Relaxed structures from a DFT study of an adlayer of OH on Si-terminated hexagonal MoSi2(10-11)

They can include metastable forms and reference structures, such as a clean host or a free molecule. Learned potentials proposed many of the starting structures, and made any amorphous part.

A slab (HMo18OSi42), relaxed in rev-vdW-DF2 with the first 27 atoms held:
62
Lattice="10.3614 0 0 -1.1248 10.3002 0 0 0 22.5" pbc="T T F"
Si 4.466 0.665 6
Si 9.451 2.389 6.018
Si 7.545 4.098 6
Si 2.169 5.822 6.018
Si 0.262 7.532 6
Si 5.248 9.255 6.018
Si 1.502 1.751 6.596
Si 4.58 5.184 6.596
Si 7.659 8.617 6.596
Si 7.383 1.099 7.139
Mo 5.476 2.832 7.148
Si 0.1 4.532 7.139
Mo 8.555 6.265 7.148
Si 3.179 7.965 7.139
Mo 1.273 9.699 7.148
Mo 9.818 0.487 7.717
Mo 2.536 3.92 7.717
Mo 5.614 7.354 7.717
Si 3.408 1.566 8.296
Mo 8.417 3.292 8.287
Si 6.487 4.999 8.296
Mo 1.134 6.726 8.287
Si -0.796 8.433 8.296
Mo 4.213 10.159 8.287
Si 0.491 2.657 8.839
Si 3.57 6.09 8.839
Si 6.649 9.524 8.839
Si 1.394 0.372 9.372
Si 6.357 2.111 9.437
Si 4.471 3.805 9.383
Si 9.439 5.53 9.426
Si 7.548 7.237 9.369
Si 2.166 8.97 9.415
Si 8.755 1.478 10.061
Si 1.481 4.91 10.079
Si 4.57 8.348 10.085
Mo 2.366 2.552 10.499
Mo 5.422 5.987 10.474
Mo 8.5 9.424 10.483
Si 4.271 0.83 10.584
Si 7.348 4.266 10.595
Si 0.061 7.691 10.57
Mo 6.707 0.182 11.178
Mo 9.787 3.62 11.166
Mo 2.493 7.072 11.17
Mo 5.288 3.076 11.638
Mo 8.335 6.484 11.606
Mo 1.041 9.898 11.616
Si 0.231 1.251 11.817
Si 3.374 4.727 11.814
Si 6.477 8.14 11.834
Si 7.692 2.389 12.225
Si 0.368 5.858 12.239
Si 3.47 9.257 12.224
Si 1.441 3.527 12.842
Si 6.312 5.209 12.831
Si 4.55 6.877 12.827
Si 9.376 8.579 12.822
Si 2.722 1.59 12.932
Si 7.642 10.297 12.863
O 4.293 2.127 13.498
H 4.871 1.382 13.77

A slab (HMo18OSi42), relaxed in rev-vdW-DF2 with the first 27 atoms held:
62
Lattice="10.3614 0 0 -1.1248 10.3002 0 0 0 22.5" pbc="T T F"
Si 4.466 0.665 6
Si 9.451 2.389 6.018
Si 7.545 4.098 6
Si 2.169 5.822 6.018
Si 0.262 7.532 6
Si 5.248 9.255 6.018
Si 1.502 1.751 6.596
Si 4.58 5.184 6.596
Si 7.659 8.617 6.596
Si 7.383 1.099 7.139
Mo 5.476 2.832 7.148
Si 0.1 4.532 7.139
Mo 8.555 6.265 7.148
Si 3.179 7.965 7.139
Mo 1.273 9.699 7.148
Mo 9.818 0.487 7.717
Mo 2.536 3.92 7.717
Mo 5.614 7.354 7.717
Si 3.408 1.566 8.296
Mo 8.417 3.292 8.287
Si 6.487 4.999 8.296
Mo 1.134 6.726 8.287
Si -0.796 8.433 8.296
Mo 4.213 10.159 8.287
Si 0.491 2.657 8.839
Si 3.57 6.09 8.839
Si 6.649 9.524 8.839
Si 1.392 0.372 9.383
Si 6.358 2.097 9.426
Si 4.468 3.803 9.37
Si 9.45 5.539 9.417
Si 7.553 7.239 9.373
Si 2.154 8.977 9.435
Si 8.76 1.478 10.079
Si 1.489 4.912 10.081
Si 4.551 8.344 10.057
Mo 2.343 2.552 10.477
Mo 5.425 5.99 10.481
Mo 8.519 9.421 10.5
Si 4.265 0.828 10.598
Si 7.343 4.257 10.57
Si 0.069 7.703 10.593
Mo 6.703 0.186 11.162
Mo 9.772 3.638 11.168
Mo 2.507 7.044 11.165
Mo 5.256 3.052 11.608
Mo 8.329 6.467 11.619
Mo 1.083 9.937 11.639
Si 0.298 1.295 11.806
Si 3.398 4.709 11.831
Si 6.39 8.12 11.807
Si 7.648 2.424 12.24
Si 0.394 5.826 12.218
Si 3.486 9.243 12.222
Si 8.714 0.097 12.831
Si 3.227 1.778 12.833
Si 1.464 3.45 12.825
Si 6.296 5.149 12.824
Si 4.559 6.862 12.858
Si 8.868 8.455 12.942
O 0.087 8.982 13.508
H 0.056 9.637 14.23

A slab (HMo18OSi42), relaxed in rev-vdW-DF2 with the first 27 atoms held:
62
Lattice="10.3614 0 0 -1.1248 10.3002 0 0 0 22.5" pbc="T T F"
Si 4.466 0.665 6
Si 9.451 2.389 6.018
Si 7.545 4.098 6
Si 2.169 5.822 6.018
Si 0.262 7.532 6
Si 5.248 9.255 6.018
Si 1.502 1.751 6.596
Si 4.58 5.184 6.596
Si 7.659 8.617 6.596
Si 7.383 1.099 7.139
Mo 5.476 2.832 7.148
Si 0.1 4.532 7.139
Mo 8.555 6.265 7.148
Si 3.179 7.965 7.139
Mo 1.273 9.699 7.148
Mo 9.818 0.487 7.717
Mo 2.536 3.92 7.717
Mo 5.614 7.354 7.717
Si 3.408 1.566 8.296
Mo 8.417 3.292 8.287
Si 6.487 4.999 8.296
Mo 1.134 6.726 8.287
Si -0.796 8.433 8.296
Mo 4.213 10.159 8.287
Si 0.491 2.657 8.839
Si 3.57 6.09 8.839
Si 6.649 9.524 8.839
Si 1.385 0.371 9.378
Si 6.366 2.115 9.419
Si 4.463 3.806 9.374
Si 9.44 5.515 9.425
Si 7.549 7.239 9.383
Si 2.171 8.976 9.424
Si 8.768 1.472 10.069
Si 1.494 4.907 10.079
Si 4.562 8.339 10.066
Mo 2.345 2.556 10.479
Mo 5.42 5.988 10.48
Si 0.1 7.671 10.498
Si 4.268 0.842 10.574
Si 7.361 4.269 10.584
Mo 8.493 9.404 10.554
Mo 6.672 0.207 11.144
Mo 9.791 3.617 11.188
Mo 2.511 7.054 11.181
Mo 5.264 3.053 11.604
Mo 8.35 6.47 11.626
Mo 1.078 9.909 11.612
Si 0.325 1.256 11.84
Si 3.396 4.706 11.834
Si 6.436 8.123 11.787
Si 0.41 5.809 12.229
Si 3.475 9.276 12.22
Si 7.64 2.411 12.251
Si 8.642 0.177 12.744
Si -0.645 8.363 12.726
Si 3.251 1.734 12.824
Si 1.508 3.429 12.841
Si 6.298 5.157 12.817
Si 4.595 6.883 12.845
O 7.687 9.98 14.324
H 7.026 9.363 14.683

A slab (H4Mo18O4Si42), relaxed in rev-vdW-DF2 with the first 27 atoms held:
68
Lattice="10.3614 0 0 -1.1248 10.3002 0 0 0 22.5" pbc="T T F"
Si 4.466 0.665 6
Si 9.451 2.389 6.018
Si 7.545 4.098 6
Si 2.169 5.822 6.018
Si 0.262 7.532 6
Si 5.248 9.255 6.018
Si 1.502 1.751 6.596
Si 4.58 5.184 6.596
Si 7.659 8.617 6.596
Si 7.383 1.099 7.139
Mo 5.476 2.832 7.148
Si 0.1 4.532 7.139
Mo 8.555 6.265 7.148
Si 3.179 7.965 7.139
Mo 1.273 9.699 7.148
Mo 9.818 0.487 7.717
Mo 2.536 3.92 7.717
Mo 5.614 7.354 7.717
Si 3.408 1.566 8.296
Mo 8.417 3.292 8.287
Si 6.487 4.999 8.296
Mo 1.134 6.726 8.287
Si -0.796 8.433 8.296
Mo 4.213 10.159 8.287
Si 0.491 2.657 8.839
Si 3.57 6.09 8.839
Si 6.649 9.524 8.839
Si 1.389 0.358 9.396
Si 6.376 2.1 9.405
Si 4.468 3.801 9.365
Si 9.446 5.548 9.42
Si 7.55 7.234 9.371
Si 2.15 8.953 9.419
Si 1.479 4.895 10.045
Si 4.565 8.328 10.035
Si 8.77 1.475 10.062
Si 4.29 0.779 10.488
Mo 2.334 2.521 10.539
Si 7.337 4.261 10.549
Mo 5.445 5.98 10.506
Mo 8.533 9.409 10.489
Si 0.076 7.659 10.614
Mo 2.542 7.055 11.106
Mo 6.721 0.193 11.165
Mo 9.753 3.641 11.171
Mo 5.254 3.025 11.607
Mo 8.343 6.49 11.611
Mo 1.109 9.903 11.67
Si 0.267 1.247 11.773
Si 3.294 4.677 11.826
Si 6.388 8.126 11.805
Si 7.668 2.422 12.205
Si 3.521 9.225 12.209
Si 0.354 5.855 12.381
Si 3.54 1.524 12.703
Si 1.356 3.527 12.719
Si 8.708 0.096 12.855
Si 5.798 5.001 12.942
Si 4.506 6.925 12.862
Si 8.886 8.493 12.897
O 7.37 5.516 13.501
O 0.081 8.965 13.506
H 7.963 4.762 13.714
H 0.539 8.143 13.842
O 0.671 6.371 13.999
O 1.568 3.058 14.315
H 1.531 6.061 14.344
H 1.001 2.332 14.633

A slab (H4Mo18O4Si42), relaxed in rev-vdW-DF2 with the first 27 atoms held:
68
Lattice="10.3614 0 0 -1.1248 10.3002 0 0 0 22.5" pbc="T T F"
Si 4.466 0.665 6
Si 9.451 2.389 6.018
Si 7.545 4.098 6
Si 2.169 5.822 6.018
Si 0.262 7.532 6
Si 5.248 9.255 6.018
Si 1.502 1.751 6.596
Si 4.58 5.184 6.596
Si 7.659 8.617 6.596
Si 7.383 1.099 7.139
Mo 5.476 2.832 7.148
Si 0.1 4.532 7.139
Mo 8.555 6.265 7.148
Si 3.179 7.965 7.139
Mo 1.273 9.699 7.148
Mo 9.818 0.487 7.717
Mo 2.536 3.92 7.717
Mo 5.614 7.354 7.717
Si 3.408 1.566 8.296
Mo 8.417 3.292 8.287
Si 6.487 4.999 8.296
Mo 1.134 6.726 8.287
Si -0.796 8.433 8.296
Mo 4.213 10.159 8.287
Si 0.491 2.657 8.839
Si 3.57 6.09 8.839
Si 6.649 9.524 8.839
Si 1.393 0.374 9.367
Si 6.35 2.122 9.423
Si 4.465 3.798 9.392
Si 9.444 5.536 9.415
Si 7.548 7.239 9.362
Si 2.15 8.969 9.43
Si 8.748 1.476 10.038
Si 1.477 4.921 10.084
Si 4.552 8.346 10.078
Mo 2.371 2.549 10.487
Mo 5.421 5.986 10.473
Mo 8.504 9.438 10.482
Si 4.256 0.798 10.622
Si 7.34 4.251 10.596
Si 0.036 7.71 10.587
Mo 6.723 0.205 11.078
Mo 9.784 3.634 11.155
Mo 2.502 7.055 11.182
Mo 5.301 3.059 11.65
Mo 8.305 6.486 11.607
Mo 1.027 9.933 11.616
Si 0.197 1.253 11.775
Si 3.382 4.709 11.805
Si 6.4 8.145 11.815
Si 7.713 2.332 12.235
Si 0.353 5.873 12.224
Si 3.395 9.256 12.35
Si 1.391 3.536 12.831
Si 6.308 5.183 12.828
Si 4.547 6.833 12.811
Si 7.549 10.292 12.837
Si 2.718 1.644 12.904
Si 8.791 8.231 13.359
O 0.01 8.968 13.402
O 4.278 2.111 13.502
H 4.746 1.292 13.823
O 3.801 9.798 13.934
H 4.686 9.499 14.222
H 0.467 8.903 14.26
O 8.726 7.839 14.984
H 8.136 7.092 15.18

A slab (H4Mo18O4Si42), relaxed in rev-vdW-DF2 with the first 27 atoms held:
68
Lattice="10.3614 0 0 -1.1248 10.3002 0 0 0 22.5" pbc="T T F"
Si 4.466 0.665 6
Si 9.451 2.389 6.018
Si 7.545 4.098 6
Si 2.169 5.822 6.018
Si 0.262 7.532 6
Si 5.248 9.255 6.018
Si 1.502 1.751 6.596
Si 4.58 5.184 6.596
Si 7.659 8.617 6.596
Si 7.383 1.099 7.139
Mo 5.476 2.832 7.148
Si 0.1 4.532 7.139
Mo 8.555 6.265 7.148
Si 3.179 7.965 7.139
Mo 1.273 9.699 7.148
Mo 9.818 0.487 7.717
Mo 2.536 3.92 7.717
Mo 5.614 7.354 7.717
Si 3.408 1.566 8.296
Mo 8.417 3.292 8.287
Si 6.487 4.999 8.296
Mo 1.134 6.726 8.287
Si -0.796 8.433 8.296
Mo 4.213 10.159 8.287
Si 0.491 2.657 8.839
Si 3.57 6.09 8.839
Si 6.649 9.524 8.839
Si 1.392 0.364 9.363
Si 6.364 2.117 9.416
Si 4.47 3.803 9.37
Si 9.43 5.517 9.42
Si 7.547 7.226 9.4
Si 2.175 8.964 9.405
Si 8.754 1.46 10.038
Si 1.484 4.892 10.035
Si 4.569 8.34 10.061
Si 4.26 0.827 10.548
Mo 2.361 2.541 10.51
Mo 5.452 5.975 10.488
Si 0.083 7.645 10.486
Si 7.357 4.223 10.614
Mo 8.492 9.393 10.555
Mo 9.822 3.612 11.111
Mo 6.674 0.21 11.169
Mo 2.512 7.058 11.168
Mo 5.263 3.054 11.606
Mo 1.062 9.886 11.612
Mo 8.388 6.464 11.67
Si 0.244 1.257 11.769
Si 3.31 4.691 11.802
Si 6.415 8.111 11.785
Si 0.438 5.791 12.208
Si 3.472 9.284 12.201
Si 7.625 2.414 12.383
Si 8.629 0.081 12.712
Si -0.63 8.354 12.707
Si 2.724 1.567 12.945
Si 1.436 3.493 12.868
Si 5.806 5.058 12.896
Si 4.499 6.958 12.859
O 4.295 2.087 13.501
O 7.363 5.527 13.505
H 4.891 1.343 13.734
H 7.82 4.711 13.851
O 7.908 2.921 14.006
H 8.688 2.511 14.426
O 7.558 10.113 14.358
H 8.295 9.581 14.714

A slab (H4Mo18O4Si42), relaxed in rev-vdW-DF2 with the first 27 atoms held:
68
Lattice="10.3614 0 0 -1.1248 10.3002 0 0 0 22.5" pbc="T T F"
Si 4.466 0.665 6
Si 9.451 2.389 6.018
Si 7.545 4.098 6
Si 2.169 5.822 6.018
Si 0.262 7.532 6
Si 5.248 9.255 6.018
Si 1.502 1.751 6.596
Si 4.58 5.184 6.596
Si 7.659 8.617 6.596
Si 7.383 1.099 7.139
Mo 5.476 2.832 7.148
Si 0.1 4.532 7.139
Mo 8.555 6.265 7.148
Si 3.179 7.965 7.139
Mo 1.273 9.699 7.148
Mo 9.818 0.487 7.717
Mo 2.536 3.92 7.717
Mo 5.614 7.354 7.717
Si 3.408 1.566 8.296
Mo 8.417 3.292 8.287
Si 6.487 4.999 8.296
Mo 1.134 6.726 8.287
Si -0.796 8.433 8.296
Mo 4.213 10.159 8.287
Si 0.491 2.657 8.839
Si 3.57 6.09 8.839
Si 6.649 9.524 8.839
Si 1.391 0.367 9.361
Si 6.362 2.126 9.409
Si 4.464 3.807 9.382
Si 9.431 5.513 9.429
Si 7.552 7.23 9.382
Si 2.171 8.956 9.4
Si 1.481 4.892 10.044
Si 8.755 1.469 10.052
Si 4.565 8.334 10.051
Si 4.248 0.831 10.549
Mo 2.356 2.545 10.512
Mo 5.45 5.982 10.492
Si 0.077 7.664 10.478
Si 7.354 4.266 10.581
Mo 8.486 9.391 10.582
Mo 6.654 0.22 11.126
Mo 9.799 3.598 11.201
Mo 2.515 7.046 11.164
Mo 5.272 3.057 11.634
Mo 8.399 6.496 11.636
Mo 1.051 9.857 11.591
Si 0.243 1.207 11.785
Si 3.297 4.684 11.824
Si 6.425 8.138 11.764
Si 7.662 2.406 12.235
Si 0.43 5.837 12.216
Si 3.473 9.281 12.185
Si 8.537 0.164 12.792
Si 1.455 3.479 12.891
Si 5.826 5.069 12.913
Si 4.533 6.984 12.852
Si -0.497 8.285 12.877
Si 2.7 1.517 12.959
O 4.285 2.048 13.494
O 7.389 5.593 13.507
H 4.879 1.295 13.706
H 7.957 4.84 13.777
O 7.333 10.039 14.38
O -0.799 8.475 14.542
H 8.039 9.411 14.678
H -0.132 9.054 14.955

A slab (H6Mo18O6Si42), relaxed in rev-vdW-DF2 with the first 27 atoms held:
72
Lattice="10.3614 0 0 -1.1248 10.3002 0 0 0 22.5" pbc="T T F"
Si 4.466 0.665 6
Si 9.451 2.389 6.018
Si 7.545 4.098 6
Si 2.169 5.822 6.018
Si 0.262 7.532 6
Si 5.248 9.255 6.018
Si 1.502 1.751 6.596
Si 4.58 5.184 6.596
Si 7.659 8.617 6.596
Si 7.383 1.099 7.139
Mo 5.476 2.832 7.148
Si 0.1 4.532 7.139
Mo 8.555 6.265 7.148
Si 3.179 7.965 7.139
Mo 1.273 9.699 7.148
Mo 9.818 0.487 7.717
Mo 2.536 3.92 7.717
Mo 5.614 7.354 7.717
Si 3.408 1.566 8.296
Mo 8.417 3.292 8.287
Si 6.487 4.999 8.296
Mo 1.134 6.726 8.287
Si -0.796 8.433 8.296
Mo 4.213 10.159 8.287
Si 0.491 2.657 8.839
Si 3.57 6.09 8.839
Si 6.649 9.524 8.839
Si 1.389 0.36 9.355
Si 6.362 2.132 9.419
Si 4.463 3.808 9.366
Si 9.424 5.519 9.432
Si 7.546 7.223 9.386
Si 2.164 8.961 9.395
Si 8.753 1.472 10.042
Si 1.471 4.897 10.055
Si 4.561 8.339 10.051
Si 4.248 0.834 10.544
Mo 2.355 2.539 10.495
Mo 5.445 5.978 10.486
Si 0.075 7.622 10.524
Si 7.359 4.241 10.624
Mo 8.482 9.386 10.591
Mo 9.829 3.6 11.146
Mo 2.524 7.067 11.125
Mo 6.654 0.227 11.152
Mo 5.24 3.076 11.603
Mo 8.385 6.49 11.621
Mo 1.038 9.861 11.587
Si 0.262 1.246 11.741
Si 3.267 4.697 11.821
Si 6.407 8.12 11.767
Si 3.457 9.289 12.181
Si 7.579 2.448 12.401
Si 0.371 5.853 12.434
Si 8.548 0.11 12.716
Si 1.452 3.433 12.827
Si 4.498 6.975 12.845
Si -0.642 8.385 12.835
Si 5.817 5.073 12.903
Si 2.714 1.503 12.959
O 4.285 2.067 13.484
O 7.369 5.565 13.515
H 4.901 1.341 13.721
H 7.841 4.778 13.891
O 7.818 2.891 14.038
O 0.553 6.088 14.118
O 8.6 0.011 14.363
H 8.421 2.305 14.537
H 1.459 5.955 14.45
O -0.925 8.574 14.504
H 8.181 9.691 14.699
H 9.428 7.704 14.947

A slab (H6Mo18O6Si42), relaxed in rev-vdW-DF2 with the first 27 atoms held:
72
Lattice="10.3614 0 0 -1.1248 10.3002 0 0 0 22.5" pbc="T T F"
Si 4.466 0.665 6
Si 9.451 2.389 6.018
Si 7.545 4.098 6
Si 2.169 5.822 6.018
Si 0.262 7.532 6
Si 5.248 9.255 6.018
Si 1.502 1.751 6.596
Si 4.58 5.184 6.596
Si 7.659 8.617 6.596
Si 7.383 1.099 7.139
Mo 5.476 2.832 7.148
Si 0.1 4.532 7.139
Mo 8.555 6.265 7.148
Si 3.179 7.965 7.139
Mo 1.273 9.699 7.148
Mo 9.818 0.487 7.717
Mo 2.536 3.92 7.717
Mo 5.614 7.354 7.717
Si 3.408 1.566 8.296
Mo 8.417 3.292 8.287
Si 6.487 4.999 8.296
Mo 1.134 6.726 8.287
Si -0.796 8.433 8.296
Mo 4.213 10.159 8.287
Si 0.491 2.657 8.839
Si 3.57 6.09 8.839
Si 6.649 9.524 8.839
Si 1.389 0.362 9.377
Si 6.361 2.096 9.418
Si 4.474 3.798 9.371
Si 9.44 5.536 9.408
Si 7.551 7.224 9.366
Si 2.153 8.975 9.402
Si 1.475 4.892 10.031
Si 4.555 8.348 10.049
Si 8.758 1.475 10.061
Mo 2.364 2.534 10.494
Mo 5.452 5.964 10.543
Mo 8.526 9.407 10.492
Si 4.258 0.816 10.551
Si 7.361 4.203 10.576
Si 0.05 7.649 10.591
Mo 9.828 3.627 11.109
Mo 2.515 7.077 11.086
Mo 6.709 0.204 11.185
Mo 5.254 3.037 11.615
Mo 8.35 6.46 11.606
Mo 1.066 9.898 11.639
Si 0.21 1.252 11.797
Si 3.263 4.673 11.763
Si 6.453 8.145 11.794
Si 3.46 9.326 12.245
Si 0.363 5.842 12.327
Si 7.634 2.43 12.362
Si 4.449 7.098 12.645
Si 8.685 0.033 12.847
Si 1.409 3.471 12.817
Si 5.934 4.98 12.841
Si 2.736 1.593 12.914
Si 8.901 8.457 12.888
O 4.288 2.092 13.528
O 7.419 5.469 13.534
O 0.078 8.923 13.516
H 4.875 1.323 13.711
H 7.907 4.647 13.835
H 0.548 8.095 13.82
O 8 2.902 13.99
O 0.7 6.34 13.952
O 4.922 5.943 14.072
H 8.906 2.628 14.236
H 1.578 6.033 14.248
H 5.502 6.389 14.724

A slab (H6Mo18O6Si42), relaxed in rev-vdW-DF2 with the first 27 atoms held:
72
Lattice="10.3614 0 0 -1.1248 10.3002 0 0 0 22.5" pbc="T T F"
Si 4.466 0.665 6
Si 9.451 2.389 6.018
Si 7.545 4.098 6
Si 2.169 5.822 6.018
Si 0.262 7.532 6
Si 5.248 9.255 6.018
Si 1.502 1.751 6.596
Si 4.58 5.184 6.596
Si 7.659 8.617 6.596
Si 7.383 1.099 7.139
Mo 5.476 2.832 7.148
Si 0.1 4.532 7.139
Mo 8.555 6.265 7.148
Si 3.179 7.965 7.139
Mo 1.273 9.699 7.148
Mo 9.818 0.487 7.717
Mo 2.536 3.92 7.717
Mo 5.614 7.354 7.717
Si 3.408 1.566 8.296
Mo 8.417 3.292 8.287
Si 6.487 4.999 8.296
Mo 1.134 6.726 8.287
Si -0.796 8.433 8.296
Mo 4.213 10.159 8.287
Si 0.491 2.657 8.839
Si 3.57 6.09 8.839
Si 6.649 9.524 8.839
Si 1.391 0.366 9.362
Si 6.349 2.119 9.422
Si 4.463 3.799 9.364
Si 9.44 5.525 9.393
Si 7.547 7.236 9.364
Si 2.163 8.979 9.424
Si 8.748 1.457 10.037
Si 1.479 4.913 10.065
Si 4.556 8.344 10.067
Mo 2.355 2.54 10.488
Mo 5.417 5.976 10.463
Si 0.071 7.674 10.545
Si 4.264 0.805 10.608
Si 7.336 4.192 10.617
Mo 8.513 9.375 10.615
Mo 6.723 0.199 11.078
Mo 9.8 3.638 11.107
Mo 2.508 7.064 11.183
Mo 5.257 3.071 11.593
Mo 8.317 6.406 11.566
Mo 1.048 9.938 11.605
Si 0.226 1.298 11.792
Si 3.362 4.71 11.779
Si 6.377 8.085 11.791
Si 0.376 5.843 12.219
Si 7.584 2.424 12.445
Si 3.443 9.3 12.363
Si 8.607 0.136 12.739
Si 1.396 3.535 12.835
Si 6.284 5.166 12.806
Si 4.524 6.804 12.82
Si 2.735 1.641 12.9
Si 9.027 8.107 13.098
O 0.119 8.96 13.414
O 4.281 2.141 13.492
H 4.763 1.346 13.844
O 3.765 9.777 13.985
O 7.736 2.75 14.087
H 0.693 8.637 14.134
H 4.687 9.598 14.259
O 8.423 0.047 14.406
H 8.166 2.043 14.61
O 8.536 8.018 14.722
H 7.909 7.279 14.84
H 7.741 9.579 14.849

A slab (H6Mo18O6Si42), relaxed in rev-vdW-DF2 with the first 27 atoms held:
72
Lattice="10.3614 0 0 -1.1248 10.3002 0 0 0 22.5" pbc="T T F"
Si 4.466 0.665 6
Si 9.451 2.389 6.018
Si 7.545 4.098 6
Si 2.169 5.822 6.018
Si 0.262 7.532 6
Si 5.248 9.255 6.018
Si 1.502 1.751 6.596
Si 4.58 5.184 6.596
Si 7.659 8.617 6.596
Si 7.383 1.099 7.139
Mo 5.476 2.832 7.148
Si 0.1 4.532 7.139
Mo 8.555 6.265 7.148
Si 3.179 7.965 7.139
Mo 1.273 9.699 7.148
Mo 9.818 0.487 7.717
Mo 2.536 3.92 7.717
Mo 5.614 7.354 7.717
Si 3.408 1.566 8.296
Mo 8.417 3.292 8.287
Si 6.487 4.999 8.296
Mo 1.134 6.726 8.287
Si -0.796 8.433 8.296
Mo 4.213 10.159 8.287
Si 0.491 2.657 8.839
Si 3.57 6.09 8.839
Si 6.649 9.524 8.839
Si 1.389 0.36 9.378
Si 6.362 2.094 9.419
Si 4.476 3.796 9.367
Si 9.438 5.537 9.408
Si 7.55 7.226 9.364
Si 2.155 8.974 9.403
Si 1.471 4.892 10.028
Si 8.759 1.475 10.062
Si 4.558 8.345 10.053
Mo 2.364 2.534 10.497
Mo 5.452 5.96 10.546
Mo 8.528 9.409 10.489
Si 4.259 0.816 10.553
Si 7.364 4.2 10.574
Si 0.049 7.652 10.59
Mo 9.829 3.627 11.111
Mo 2.514 7.075 11.089
Mo 6.711 0.198 11.188
Mo 5.258 3.038 11.611
Mo 8.346 6.465 11.6
Mo 1.068 9.897 11.642
Si 3.264 4.666 11.739
Si 0.211 1.253 11.797
Si 6.441 8.139 11.815
Si 3.463 9.324 12.24
Si 0.353 5.845 12.327
Si 7.636 2.432 12.37
Si 4.426 7.076 12.667
Si 8.684 0.033 12.845
Si 1.415 3.477 12.825
Si 5.945 4.985 12.842
Si 2.737 1.592 12.915
Si 8.895 8.459 12.887
O 4.288 2.102 13.534
O 7.431 5.489 13.498
O 0.072 8.926 13.517
H 4.88 1.34 13.724
H 7.916 4.687 13.842
H 0.535 8.099 13.831
O 7.978 2.901 14.002
O 0.64 6.337 13.964
O 4.907 5.905 14.086
H 8.869 2.611 14.278
H 1.488 5.992 14.3
H 4.175 5.342 14.416

A slab (H8Mo18O8Si42), relaxed in rev-vdW-DF2 with the first 27 atoms held:
76
Lattice="10.3614 0 0 -1.1248 10.3002 0 0 0 22.5" pbc="T T F"
Si 4.466 0.665 6
Si 9.451 2.389 6.018
Si 7.545 4.098 6
Si 2.169 5.822 6.018
Si 0.262 7.532 6
Si 5.248 9.255 6.018
Si 1.502 1.751 6.596
Si 4.58 5.184 6.596
Si 7.659 8.617 6.596
Si 7.383 1.099 7.139
Mo 5.476 2.832 7.148
Si 0.1 4.532 7.139
Mo 8.555 6.265 7.148
Si 3.179 7.965 7.139
Mo 1.273 9.699 7.148
Mo 9.818 0.487 7.717
Mo 2.536 3.92 7.717
Mo 5.614 7.354 7.717
Si 3.408 1.566 8.296
Mo 8.417 3.292 8.287
Si 6.487 4.999 8.296
Mo 1.134 6.726 8.287
Si -0.796 8.433 8.296
Mo 4.213 10.159 8.287
Si 0.491 2.657 8.839
Si 3.57 6.09 8.839
Si 6.649 9.524 8.839
Si 1.386 0.371 9.365
Si 6.349 2.105 9.428
Si 4.465 3.793 9.395
Si 9.455 5.526 9.403
Si 7.554 7.231 9.35
Si 2.157 8.989 9.415
Si 1.489 4.897 10.04
Si 4.544 8.335 10.036
Si 8.74 1.472 10.052
Mo 2.371 2.538 10.494
Si 7.373 4.207 10.539
Mo 8.499 9.42 10.478
Si 4.261 0.805 10.621
Mo 5.408 5.956 10.585
Si 0.03 7.714 10.562
Mo 6.699 0.182 11.13
Mo 9.818 3.617 11.14
Mo 2.464 7.075 11.136
Mo 5.329 3.064 11.636
Mo 8.332 6.453 11.611
Mo 1.028 9.919 11.608
Si 6.443 8.114 11.69
Si 0.237 1.258 11.784
Si 3.339 4.681 11.776
Si 0.397 5.853 12.157
Si 3.367 9.306 12.405
Si 7.666 2.411 12.468
Si 8.683 0.055 12.613
Si 4.369 6.989 12.69
Si 6.669 4.985 12.846
Si 2.743 1.62 12.907
Si 1.434 3.532 12.855
O 0.078 8.815 13.448
O 4.294 2.114 13.529
Si 9.019 7.836 13.545
H 4.773 1.335 13.906
O 7.979 9.369 14.061
O 3.54 9.676 14.078
O 7.871 2.622 14.162
H 0.626 8.836 14.254
H 8.807 2.609 14.434
O 4.459 6.932 14.351
O 6.419 5.161 14.543
H 4.023 8.984 14.576
H 5.154 6.298 14.684
H 7.293 9.173 14.729
H 6.246 4.29 14.949
O 9.094 7.28 15.117
H 8.687 6.4 15.212

A slab (H8Mo18O8Si42), relaxed in rev-vdW-DF2 with the first 27 atoms held:
76
Lattice="10.3614 0 0 -1.1248 10.3002 0 0 0 22.5" pbc="T T F"
Si 4.466 0.665 6
Si 9.451 2.389 6.018
Si 7.545 4.098 6
Si 2.169 5.822 6.018
Si 0.262 7.532 6
Si 5.248 9.255 6.018
Si 1.502 1.751 6.596
Si 4.58 5.184 6.596
Si 7.659 8.617 6.596
Si 7.383 1.099 7.139
Mo 5.476 2.832 7.148
Si 0.1 4.532 7.139
Mo 8.555 6.265 7.148
Si 3.179 7.965 7.139
Mo 1.273 9.699 7.148
Mo 9.818 0.487 7.717
Mo 2.536 3.92 7.717
Mo 5.614 7.354 7.717
Si 3.408 1.566 8.296
Mo 8.417 3.292 8.287
Si 6.487 4.999 8.296
Mo 1.134 6.726 8.287
Si -0.796 8.433 8.296
Mo 4.213 10.159 8.287
Si 0.491 2.657 8.839
Si 3.57 6.09 8.839
Si 6.649 9.524 8.839
Si 7.549 7.237 9.345
Si 1.386 0.37 9.359
Si 6.344 2.094 9.425
Si 4.464 3.794 9.378
Si 9.455 5.516 9.377
Si 2.167 8.995 9.415
Si 8.743 1.455 10.044
Si 1.479 4.9 10.04
Si 4.557 8.333 10.043
Mo 2.358 2.538 10.488
Si 7.365 4.167 10.523
Si 0.059 7.694 10.526
Si 4.274 0.809 10.614
Mo 5.395 5.943 10.586
Mo 8.508 9.379 10.597
Mo 6.723 0.172 11.122
Mo 9.805 3.629 11.122
Mo 2.461 7.083 11.143
Mo 8.329 6.396 11.528
Mo 5.3 3.069 11.611
Mo 1.043 9.938 11.596
Si 0.223 1.289 11.785
Si 3.317 4.684 11.754
Si 6.415 8.084 11.768
Si 0.378 5.858 12.176
Si 3.39 9.318 12.398
Si 7.605 2.412 12.491
Si 4.34 6.964 12.727
Si 8.646 0.11 12.761
Si 6.644 5.002 12.797
Si 2.736 1.638 12.9
Si 1.415 3.542 12.855
Si 9.015 8.029 13.134
O 0.089 8.934 13.408
O 4.29 2.143 13.494
H 4.77 1.364 13.876
H 0.668 8.665 14.147
O 3.583 9.753 14.05
O 7.678 2.634 14.182
O 8.538 0.044 14.435
O 4.359 6.785 14.369
O 6.489 5.213 14.494
H 4.299 9.282 14.518
H 8.121 1.904 14.668
H 5.068 6.173 14.704
O 8.531 7.936 14.755
H 6.654 4.339 14.913
H 7.934 7.171 14.89
H 7.789 9.541 14.875
